Tetragonal YAlTa2O8 from first principles

YAlTa2O8 was modelled from LuTaO4 (I41/a; itself a constructed crystal) by replacing 50% of the Lu by Y in an ordered pattern, then replacing Lu by Al.

How was it computed?
VASP relaxed the cell in HSE06, with PBE PAW potentials (O, Al, Y_sv, Ta_pv), a 520 eV cutoff, Gaussian smearing of 0.02 eV, 25% exact exchange screened at 0.2 1/Å, and energies, forces and stresses corrected to twice the k-points along each axis by r2SCAN's change. A copy was also relaxed with r2SCAN (VASP) and the machine-learned potential MACE-MPA-0.

Computing times, on virtual CPUs of a shared AMD EPYC server
Method | k-points | One run
HSE06 (VASP) | 3×3×3 | 14 min on 16 CPUs
r2SCAN (VASP) | 7×7×7 | 2.8 min on 6 CPUs
MGGAC (VASP) | 7×7×7 | 5.3 min on 2 CPUs
mBJ (VASP) | 7×7×7 | 9.2 min on 2 CPUs
MACE-MPA-0 | n/a | under 1 s on 1 CPU
One run is the wall time to compute the 12-atom cell from scratch, at fixed geometry with those k-points, plus any analysis of its bands, orbitals and charges, which differs between methods. Semilocal runs correct the energies, forces and stresses of HSE06 (VASP) for a coarse k-mesh, and a single run's time leaves them out.

A machine-learned potential finds that this structure, once disturbed, distorts and gains at least 9 meV per atom. The HSE06 k-mesh is coarse, which can put its gap about 0.05 eV off.

Where are the atoms?
The crystal is tetragonal (I-4). Its primitive cell in fractional coordinates:
a, b, c = 6.291, 6.291, 6.291 Å; α, β, γ = 133.51°, 133.51°, 67.85°
O 0.7103 0.6755 0.5428
O 0.1734 0.5602 0.0519
O 0.4398 0.4918 0.6132
O 0.3245 0.8673 0.0348
O 0.1327 0.1675 0.4572
O 0.5082 0.1214 0.9481
O 0.8786 0.8266 0.3868
O 0.8325 0.2897 0.9652
Y 0.75 0.25 0.5
Al 0 0 0
Ta 0.25 0.75 0.5
Ta 0.5 0.5 0

What is known of its stability?
At 0 K, MACE-MPA-0 finds it unstable against strain.

What does the calculation predict?
Property | HSE06 | r2SCAN | MACE-MPA-0
Band gap (eV) | 5.00 | 3.87 | n/a
Formation energy (eV/atom) | −3.138 | −3.303 | −3.152
Volume per atom (Å³) | 10.72 | 10.82 | 11.11
Harmonic-mean electron mass (m_e) | n/a | 1.335 | n/a

In HSE06 the gap is indirect.